Relaxed surfaces of Zr4MoC5 (R-3m)

Miller indices refer to the conventional cell with roughly a = 3.3 Å, c = 40.1 Å. A slab's termination, or an adsorbate's site, needn't be the most stable one. Unless it was free, the lattice is the bulk crystal's, which may come from another functional.

A (1 0 -1 10) slab with O added as an adsorbate (40 C, 8 Mo, 1 O and 32 Zr atoms), relaxed in RPBE with the first 40 atoms held:
81
Lattice="6.5858 0 0 0 16.4562 0 0 0 22.1534" pbc="T T F"
C 0 3.271 6.231
C 3.293 3.271 6.231
Zr 1.646 1.591 6.313
Zr 4.939 1.591 6.313
Zr 1.646 4.981 6.334
Zr 4.939 4.981 6.334
C 0 6.663 6.263
C 3.293 6.663 6.263
C 0 16.353 6.281
C 3.293 16.353 6.281
Zr 1.646 8.346 6.405
Zr 4.939 8.346 6.405
C 0 10.059 6.396
C 3.293 10.059 6.396
C 0 13.033 6.447
C 3.293 13.033 6.447
Zr 1.646 14.685 6.442
Zr 4.939 14.685 6.442
Mo 1.646 11.544 6.703
Mo 4.939 11.544 6.703
C 1.646 1.583 8.566
C 4.939 1.583 8.566
Zr 0 3.282 8.599
Zr 3.293 3.282 8.599
C 1.646 4.945 8.606
C 4.939 4.945 8.606
Zr 0 16.374 8.642
Zr 3.293 16.374 8.642
Zr 0 6.598 8.669
Zr 3.293 6.598 8.669
C 1.646 8.287 8.67
C 4.939 8.287 8.67
C 1.646 11.6 8.657
C 4.939 11.6 8.657
C 1.646 14.692 8.677
C 4.939 14.692 8.677
Zr 0 9.889 8.769
Zr 3.293 9.889 8.769
Mo 0 13.232 8.797
Mo 3.293 13.232 8.797
Mo 4.939 14.741 10.849
Zr 1.646 1.622 10.878
Zr 4.939 1.622 10.881
Mo 1.646 14.739 10.851
C 0 3.223 10.978
C 3.293 3.223 10.978
Zr 1.646 4.908 10.982
Zr 4.939 4.903 10.966
Zr 1.646 11.6 11.021
Zr 4.939 11.594 11.011
C 3.294 13.281 10.969
C 6.584 13.281 10.969
C 0.002 16.368 10.99
C 3.291 16.368 10.99
C 0.001 6.569 11.063
C 3.292 6.569 11.063
Zr 4.939 8.238 11.066
Zr 1.646 8.262 11.099
C 3.3 9.933 11.085
C 6.578 9.933 11.085
Mo 0.005 16.427 12.945
Mo 3.288 16.427 12.945
Zr 0.003 3.145 13.243
Zr 3.29 3.145 13.243
Zr 0.001 13.296 13.203
Zr 3.291 13.296 13.203
C 1.646 14.947 13.2
C 4.939 14.947 13.205
C 1.646 1.454 13.26
C 4.939 1.456 13.25
Zr 3.329 6.47 13.304
Zr 6.55 6.47 13.304
C 1.646 11.69 13.317
C 1.646 4.832 13.386
C 4.939 4.836 13.392
C 4.939 8.243 13.418
Zr 3.3 9.951 13.385
Zr 6.579 9.951 13.385
C 4.939 11.605 13.375
C 1.646 8.21 13.453
O 1.646 9.004 14.617

A (1 0 -1 10) slab with O added as an adsorbate (40 C, 8 Mo, 1 O and 32 Zr atoms), relaxed in RPBE with the first 40 atoms held:
81
Lattice="6.5858 0 0 0 16.4562 0 0 0 22.1534" pbc="T T F"
C 0 3.271 6.231
C 3.293 3.271 6.231
Zr 1.646 1.591 6.313
Zr 4.939 1.591 6.313
Zr 1.646 4.981 6.334
Zr 4.939 4.981 6.334
C 0 6.663 6.263
C 3.293 6.663 6.263
C 0 16.353 6.281
C 3.293 16.353 6.281
Zr 1.646 8.346 6.405
Zr 4.939 8.346 6.405
C 0 10.059 6.396
C 3.293 10.059 6.396
C 0 13.033 6.447
C 3.293 13.033 6.447
Zr 1.646 14.685 6.442
Zr 4.939 14.685 6.442
Mo 1.646 11.544 6.703
Mo 4.939 11.544 6.703
C 1.646 1.583 8.566
C 4.939 1.583 8.566
Zr 0 3.282 8.599
Zr 3.293 3.282 8.599
C 1.646 4.945 8.606
C 4.939 4.945 8.606
Zr 0 16.374 8.642
Zr 3.293 16.374 8.642
Zr 0 6.598 8.669
Zr 3.293 6.598 8.669
C 1.646 8.287 8.67
C 4.939 8.287 8.67
C 1.646 11.6 8.657
C 4.939 11.6 8.657
C 1.646 14.692 8.677
C 4.939 14.692 8.677
Zr 0 9.889 8.769
Zr 3.293 9.889 8.769
Mo 0 13.232 8.797
Mo 3.293 13.232 8.797
Mo 1.562 14.755 10.809
Zr 1.642 1.603 10.893
Zr 4.945 1.624 10.865
Mo 5.033 14.743 10.859
C 3.291 3.223 10.98
C 6.584 3.231 10.975
Zr 1.646 4.914 10.981
Zr 4.937 4.912 10.983
C 0 6.566 11.041
C 3.291 6.566 11.043
Zr 1.646 8.227 11.046
Zr 1.643 11.603 11.031
Zr 4.944 11.591 11.002
C 0.003 13.251 10.996
C 3.293 13.298 10.974
C 3.296 16.341 10.99
C 0.001 16.38 10.971
Zr 4.939 8.232 11.054
C 3.296 9.924 11.078
C 6.584 9.922 11.082
Mo 3.396 16.419 12.949
Mo 6.515 0.053 12.966
C 1.607 1.474 13.249
Zr 0 3.195 13.243
Zr 3.279 3.168 13.244
Zr 3.323 13.25 13.238
C 4.947 14.941 13.249
C 4.948 1.456 13.274
Zr 3.29 6.53 13.313
Zr 6.583 6.535 13.314
Zr 0.01 9.901 13.328
Zr 3.284 9.903 13.328
C 1.652 11.558 13.327
Zr 6.562 13.247 13.267
C 1.647 4.846 13.377
C 4.936 4.854 13.377
C 1.649 8.242 13.411
C 4.943 8.232 13.412
C 4.943 11.671 13.359
C 1.683 15.154 13.599
O 1.647 14.199 14.529

A (1 0 -1 10) slab with O added as an adsorbate (40 C, 8 Mo, 1 O and 32 Zr atoms), relaxed in RPBE with the first 40 atoms held:
81
Lattice="6.5858 0 0 0 16.4562 0 0 0 22.1534" pbc="T T F"
C 0 3.271 6.231
C 3.293 3.271 6.231
Zr 1.646 1.591 6.313
Zr 4.939 1.591 6.313
Zr 1.646 4.981 6.334
Zr 4.939 4.981 6.334
C 0 6.663 6.263
C 3.293 6.663 6.263
C 0 16.353 6.281
C 3.293 16.353 6.281
Zr 1.646 8.346 6.405
Zr 4.939 8.346 6.405
C 0 10.059 6.396
C 3.293 10.059 6.396
C 0 13.033 6.447
C 3.293 13.033 6.447
Zr 1.646 14.685 6.442
Zr 4.939 14.685 6.442
Mo 1.646 11.544 6.703
Mo 4.939 11.544 6.703
C 1.646 1.583 8.566
C 4.939 1.583 8.566
Zr 0 3.282 8.599
Zr 3.293 3.282 8.599
C 1.646 4.945 8.606
C 4.939 4.945 8.606
Zr 0 16.374 8.642
Zr 3.293 16.374 8.642
Zr 0 6.598 8.669
Zr 3.293 6.598 8.669
C 1.646 8.287 8.67
C 4.939 8.287 8.67
C 1.646 11.6 8.657
C 4.939 11.6 8.657
C 1.646 14.692 8.677
C 4.939 14.692 8.677
Zr 0 9.889 8.769
Zr 3.293 9.889 8.769
Mo 0 13.232 8.797
Mo 3.293 13.232 8.797
Zr 1.644 1.624 10.879
Zr 4.947 1.62 10.879
Mo 1.556 14.749 10.858
Mo 5.015 14.747 10.854
C 3.291 3.226 10.982
C 6.584 3.224 10.984
Zr 1.645 4.911 10.983
Zr 4.928 4.908 10.975
C 3.288 6.56 11.043
Zr 1.643 11.6 11.007
Zr 4.936 11.602 10.996
C 3.291 13.303 10.96
C 6.582 13.253 10.98
C 0.004 16.38 10.974
C 3.296 16.359 10.997
C 0.001 6.564 11.053
Zr 1.666 8.233 11.081
Zr 4.931 8.231 11.07
C 0.002 9.937 11.094
C 3.288 9.942 11.079
Mo 0.016 16.435 12.95
Mo 3.311 16.42 12.939
Zr 3.285 3.153 13.244
Zr 6.578 3.155 13.246
Zr 3.284 13.308 13.186
Zr 6.577 13.293 13.217
C 1.637 14.943 13.202
C 4.938 14.942 13.211
C 1.631 1.451 13.251
C 4.932 1.455 13.259
Zr 6.537 6.485 13.296
Zr 6.538 9.976 13.318
C 1.653 4.84 13.383
C 4.927 4.846 13.383
Zr 3.292 6.51 13.356
C 5.026 8.243 13.36
Zr 3.296 9.956 13.37
C 1.654 11.626 13.367
C 4.927 11.622 13.37
C 1.622 8.235 13.468
O 2.447 8.237 14.6

A (1 0 -1 10) slab with CO added as an adsorbate (41 C, 8 Mo, 1 O and 32 Zr atoms), relaxed in RPBE with the first 40 atoms held:
82
Lattice="6.5858 0 0 0 16.4562 0 0 0 22.1534" pbc="T T F"
C 0 3.271 6.231
C 3.293 3.271 6.231
Zr 1.646 1.591 6.313
Zr 4.939 1.591 6.313
Zr 1.646 4.981 6.334
Zr 4.939 4.981 6.334
C 0 6.663 6.263
C 3.293 6.663 6.263
C 0 16.353 6.281
C 3.293 16.353 6.281
Zr 1.646 8.346 6.405
Zr 4.939 8.346 6.405
C 0 10.059 6.396
C 3.293 10.059 6.396
C 0 13.033 6.447
C 3.293 13.033 6.447
Zr 1.646 14.685 6.442
Zr 4.939 14.685 6.442
Mo 1.646 11.544 6.703
Mo 4.939 11.544 6.703
C 1.646 1.583 8.566
C 4.939 1.583 8.566
Zr 0 3.282 8.599
Zr 3.293 3.282 8.599
C 1.646 4.945 8.606
C 4.939 4.945 8.606
Zr 0 16.374 8.642
Zr 3.293 16.374 8.642
Zr 0 6.598 8.669
Zr 3.293 6.598 8.669
C 1.646 8.287 8.67
C 4.939 8.287 8.67
C 1.646 11.6 8.657
C 4.939 11.6 8.657
C 1.646 14.692 8.677
C 4.939 14.692 8.677
Zr 0 9.889 8.769
Zr 3.293 9.889 8.769
Mo 0 13.232 8.797
Mo 3.293 13.232 8.797
Zr 1.641 1.623 10.875
Zr 4.945 1.618 10.877
Mo 1.552 14.756 10.861
Mo 5.034 14.753 10.854
C 0 3.222 10.981
C 3.293 3.222 10.981
Zr 1.647 4.907 10.986
Zr 4.939 4.896 10.966
Zr 1.646 8.234 11.026
Zr 1.642 11.608 11.008
Zr 4.945 11.619 10.979
C 0.001 13.253 10.977
C 3.293 13.313 10.956
C 0 16.385 10.965
C 3.291 16.356 10.992
C 0.005 6.569 11.07
C 3.287 6.57 11.071
Zr 4.94 8.232 11.073
C 0.007 9.93 11.11
C 3.287 9.934 11.106
Mo 0.004 16.435 12.944
Mo 3.286 16.424 12.933
Zr 0.004 3.135 13.247
Zr 3.29 3.133 13.242
Zr 0.004 13.318 13.216
Zr 3.292 13.336 13.176
C 1.643 14.949 13.208
C 4.945 14.952 13.216
C 1.643 1.452 13.258
C 4.943 1.452 13.256
Zr 3.346 6.446 13.31
Zr 6.533 6.445 13.31
Zr 3.348 10.029 13.325
Zr 6.53 10.022 13.327
C 1.647 4.827 13.377
C 4.939 4.848 13.376
C 4.939 8.244 13.4
C 1.647 11.641 13.359
C 4.94 11.62 13.371
C 1.648 8.239 13.618
C 1.646 8.221 14.941
O 1.644 8.206 16.141

A (1 0 -1 10) slab with CO added as an adsorbate (41 C, 8 Mo, 1 O and 32 Zr atoms), relaxed in RPBE with the first 40 atoms held:
82
Lattice="6.5858 0 0 0 16.4562 0 0 0 22.1534" pbc="T T F"
C 0 3.271 6.231
C 3.293 3.271 6.231
Zr 1.646 1.591 6.313
Zr 4.939 1.591 6.313
Zr 1.646 4.981 6.334
Zr 4.939 4.981 6.334
C 0 6.663 6.263
C 3.293 6.663 6.263
C 0 16.353 6.281
C 3.293 16.353 6.281
Zr 1.646 8.346 6.405
Zr 4.939 8.346 6.405
C 0 10.059 6.396
C 3.293 10.059 6.396
C 0 13.033 6.447
C 3.293 13.033 6.447
Zr 1.646 14.685 6.442
Zr 4.939 14.685 6.442
Mo 1.646 11.544 6.703
Mo 4.939 11.544 6.703
C 1.646 1.583 8.566
C 4.939 1.583 8.566
Zr 0 3.282 8.599
Zr 3.293 3.282 8.599
C 1.646 4.945 8.606
C 4.939 4.945 8.606
Zr 0 16.374 8.642
Zr 3.293 16.374 8.642
Zr 0 6.598 8.669
Zr 3.293 6.598 8.669
C 1.646 8.287 8.67
C 4.939 8.287 8.67
C 1.646 11.6 8.657
C 4.939 11.6 8.657
C 1.646 14.692 8.677
C 4.939 14.692 8.677
Zr 0 9.889 8.769
Zr 3.293 9.889 8.769
Mo 0 13.232 8.797
Mo 3.293 13.232 8.797
Zr 1.642 1.616 10.88
Zr 4.947 1.599 10.872
Mo 1.55 14.743 10.85
Mo 5.034 14.754 10.854
C 0.005 3.224 11.005
C 3.288 3.224 11.004
Zr 1.647 4.917 10.968
Zr 4.94 4.913 11.009
Zr 4.94 8.255 11.029
Zr 1.641 11.595 11.003
Zr 4.944 11.601 11.005
C 0 13.245 10.979
C 3.293 13.303 10.955
C 3.291 16.344 10.991
C 0.007 16.374 10.963
C 0.006 6.57 11.071
C 3.287 6.571 11.071
Zr 1.646 8.241 11.055
C 3.294 9.94 11.084
C 6.584 9.937 11.087
Mo 0.022 16.4 12.942
Mo 3.279 16.392 12.931
Zr 3.357 3.069 13.242
Zr 6.522 3.072 13.249
Zr 3.293 13.302 13.181
Zr 6.583 13.281 13.222
C 1.642 14.93 13.203
C 4.946 14.941 13.226
C 1.642 1.431 13.256
C 4.941 1.455 13.251
Zr 3.345 6.639 13.315
Zr 6.533 6.638 13.315
Zr 0.004 9.961 13.333
Zr 3.289 9.967 13.331
C 4.939 4.83 13.368
C 4.939 8.226 13.415
C 1.648 8.253 13.414
C 1.647 11.618 13.365
C 4.94 11.617 13.366
C 1.648 4.833 13.586
C 1.646 4.813 14.909
O 1.645 4.792 16.108

A (1 0 -1 10) slab (25 C, 5 Mo and 20 Zr atoms), relaxed in r2SCAN:
50
Lattice="3.277 0 0 0 16.3773 0 0 0 24.4341" pbc="T T F"
C 0 3.236 7.516
C 0 6.619 7.515
Zr 1.638 1.554 7.6
Zr 1.638 4.93 7.566
Zr 1.638 8.304 7.62
C 0 10.011 7.635
C 0 16.265 7.592
C 0 12.976 7.712
Zr 1.638 14.607 7.73
Mo 1.638 11.505 7.95
C 1.638 1.553 9.843
C 1.638 4.911 9.81
Zr 0 3.24 9.853
Zr 0 6.563 9.869
C 1.638 8.246 9.857
C 1.638 11.539 9.895
Zr 0 16.282 9.94
Zr 0 9.848 9.98
Mo 0 13.138 10.048
C 1.638 14.601 9.974
Zr 1.638 1.566 12.209
C 0 3.224 12.166
Zr 1.638 4.902 12.182
C 0 6.549 12.217
Zr 1.638 11.532 12.225
C 0 13.213 12.182
Mo 1.638 14.738 12.217
Zr 1.638 8.196 12.252
C 0 9.874 12.268
C 0 16.263 12.252
Mo 0 16.338 14.386
C 1.638 1.56 14.539
Zr 0 3.251 14.454
Zr 0 13.194 14.494
C 1.638 14.875 14.46
C 1.638 4.852 14.577
Zr 0 6.536 14.565
C 1.638 8.188 14.624
Zr 0 9.859 14.581
C 1.638 11.546 14.591
Mo 1.638 1.594 16.484
C 0 0.122 16.722
Zr 1.638 14.869 16.704
C 0 3.088 16.799
Zr 1.638 4.794 16.814
Zr 1.638 11.544 16.834
C 0 13.211 16.842
C 0 6.48 16.919
Zr 1.638 8.169 16.868
C 0 9.862 16.918

A (1 0 -1 10) slab with C3MoZr4 beyond the crystal's formula (48 C, 10 Mo and 40 Zr atoms), relaxed in r2SCAN:
98
Lattice="6.554 0 0 0 16.3773 0 0 0 24.4341" pbc="T T F"
C 0 3.218 7.507
C 3.277 3.222 7.512
C 0 6.645 7.513
C 3.277 6.638 7.512
Zr 1.641 1.592 7.603
Zr 4.913 1.592 7.603
Zr 1.64 4.933 7.571
Zr 4.914 4.933 7.571
Zr 1.638 8.269 7.629
Zr 4.916 8.269 7.629
C 3.277 10.214 7.594
C 0 12.979 7.646
C 0 16.195 7.616
C 3.277 16.193 7.557
C 0 10.02 7.668
Zr 1.58 14.662 7.723
Zr 4.974 14.662 7.723
Mo 1.493 11.435 7.926
Mo 5.061 11.435 7.926
C 1.64 1.565 9.834
C 4.914 1.565 9.834
C 1.636 4.914 9.809
C 4.918 4.914 9.809
Zr 0 3.248 9.852
Zr 3.277 3.248 9.851
Zr 0 6.563 9.874
Zr 3.277 6.574 9.868
C 1.646 8.24 9.857
C 4.908 8.24 9.857
Zr 3.277 9.898 9.947
C 1.626 11.558 9.882
C 4.928 11.558 9.882
Zr 3.277 16.282 9.921
Zr 0 9.841 10.004
C 1.648 14.618 9.962
C 4.906 14.618 9.962
Zr 0 16.291 9.957
Mo 0 13.154 10.057
Mo 3.277 13.192 10.153
Zr 1.646 1.585 12.195
Zr 4.908 1.585 12.195
C 0 3.217 12.18
C 3.277 3.223 12.164
Zr 1.637 4.902 12.188
Zr 4.917 4.902 12.188
C 0 6.549 12.218
C 3.277 6.55 12.216
Zr 1.64 8.196 12.246
Zr 4.914 8.196 12.246
Zr 1.631 11.513 12.239
Zr 4.923 11.513 12.239
C 0 13.201 12.179
C 3.277 13.189 12.16
Mo 1.638 14.738 12.217
Mo 4.915 14.738 12.217
C 0 9.876 12.27
C 3.277 9.881 12.254
C 0 16.287 12.274
C 3.277 16.275 12.255
Mo 0 16.284 14.281
Zr 3.277 3.258 14.43
Mo 3.277 16.322 14.377
Zr 0 3.201 14.487
Zr 0 13.194 14.514
Zr 3.277 13.185 14.477
C 1.629 14.858 14.473
C 4.925 14.858 14.473
C 1.651 1.541 14.552
C 4.903 1.541 14.552
C 1.631 4.859 14.577
C 4.923 4.859 14.577
Zr 0 6.524 14.567
Zr 3.277 6.535 14.56
C 1.641 8.185 14.625
C 4.913 8.185 14.625
Zr 0 9.851 14.583
Zr 3.277 9.851 14.582
C 1.637 11.533 14.6
C 4.917 11.533 14.6
Mo 1.784 1.663 16.508
Mo 4.77 1.663 16.508
Zr 1.697 14.814 16.711
Zr 4.857 14.814 16.711
C 3.277 0.12 16.789
C 0 2.885 16.84
C 3.277 3.079 16.766
Zr 1.639 4.83 16.805
Zr 4.915 4.83 16.805
Zr 1.636 11.506 16.831
Zr 4.918 11.506 16.831
C 3.277 13.281 16.818
C 0 6.461 16.922
C 3.277 6.454 16.921
Zr 1.637 8.166 16.863
Zr 4.917 8.166 16.863
C 0 9.876 16.922
C 3.277 9.881 16.927
C 0 13.283 16.877

A (1 0 -1 10) slab with CMoZr2 beyond the crystal's formula (46 C, 10 Mo and 38 Zr atoms), relaxed in r2SCAN:
94
Lattice="3.277 0 0 0 32.7545 0 0 0 24.4341" pbc="T T F"
Zr 1.638 18.209 7.441
C 0 19.639 7.356
C 0 23.059 7.421
Zr 1.638 21.474 7.47
Zr 1.638 1.59 7.638
C 0 3.295 7.573
C 0 6.693 7.615
Zr 1.638 24.781 7.553
C 0 26.452 7.578
C 0 32.696 7.61
Zr 1.638 4.945 7.651
C 0 29.405 7.684
Zr 1.638 31.029 7.729
Zr 1.638 8.275 7.758
C 0 10.148 7.766
Mo 1.638 27.939 7.919
Mo 1.638 11.39 8.087
C 1.638 17.917 9.59
C 1.638 21.329 9.687
Zr 0 19.648 9.754
Zr 0 22.986 9.796
C 1.638 24.666 9.785
C 1.638 1.568 9.879
Zr 0 3.259 9.911
C 1.638 4.914 9.89
C 1.638 14.538 9.926
Zr 0 16.155 9.866
Zr 0 26.268 9.93
C 1.638 27.951 9.867
Zr 0 6.585 9.975
C 1.638 8.234 9.989
C 1.638 11.562 10.029
Mo 0 29.538 10.03
C 1.638 31.004 9.974
Zr 0 32.682 9.957
Zr 0 9.879 10.126
Mo 0 13.169 10.279
Zr 1.638 17.95 12.042
C 0 19.59 12.024
C 0 16.28 12.123
Zr 1.638 21.284 12.077
C 0 22.934 12.121
Zr 1.638 1.558 12.243
C 0 3.216 12.22
Mo 1.638 14.738 12.217
Zr 1.638 24.585 12.179
C 0 26.26 12.214
Zr 1.638 27.917 12.191
C 0 29.596 12.166
Mo 1.638 31.115 12.217
Zr 1.638 4.891 12.255
C 0 6.542 12.313
C 0 13.196 12.311
C 0 32.634 12.268
Zr 1.638 8.192 12.357
C 0 9.886 12.41
Zr 1.638 11.526 12.393
Mo 0 16.307 14.155
Zr 0 19.597 14.309
C 1.638 17.914 14.405
C 1.638 21.242 14.446
Mo 0 32.692 14.404
Zr 0 3.208 14.504
C 1.638 14.938 14.509
Zr 0 22.891 14.459
C 1.638 24.562 14.544
Zr 0 26.217 14.523
Zr 0 29.549 14.477
C 1.638 31.226 14.46
C 1.638 1.525 14.567
C 1.638 4.81 14.649
Zr 0 6.49 14.638
Zr 0 13.321 14.568
C 1.638 27.908 14.555
C 1.638 8.147 14.748
Zr 0 9.828 14.68
C 1.638 11.559 14.844
Mo 1.638 18.086 16.347
Mo 1.638 1.537 16.515
C 0 19.328 16.668
Zr 1.638 21.201 16.676
Zr 1.638 31.201 16.705
C 0 0.071 16.75
C 0 22.783 16.819
Zr 1.638 24.531 16.783
Zr 1.638 27.886 16.796
C 0 29.534 16.824
C 0 3.024 16.856
Zr 1.638 4.695 16.882
C 0 26.181 16.861
C 0 6.417 17.013
Zr 1.638 8.002 16.964
Zr 1.638 11.267 16.993
C 0 9.837 17.078
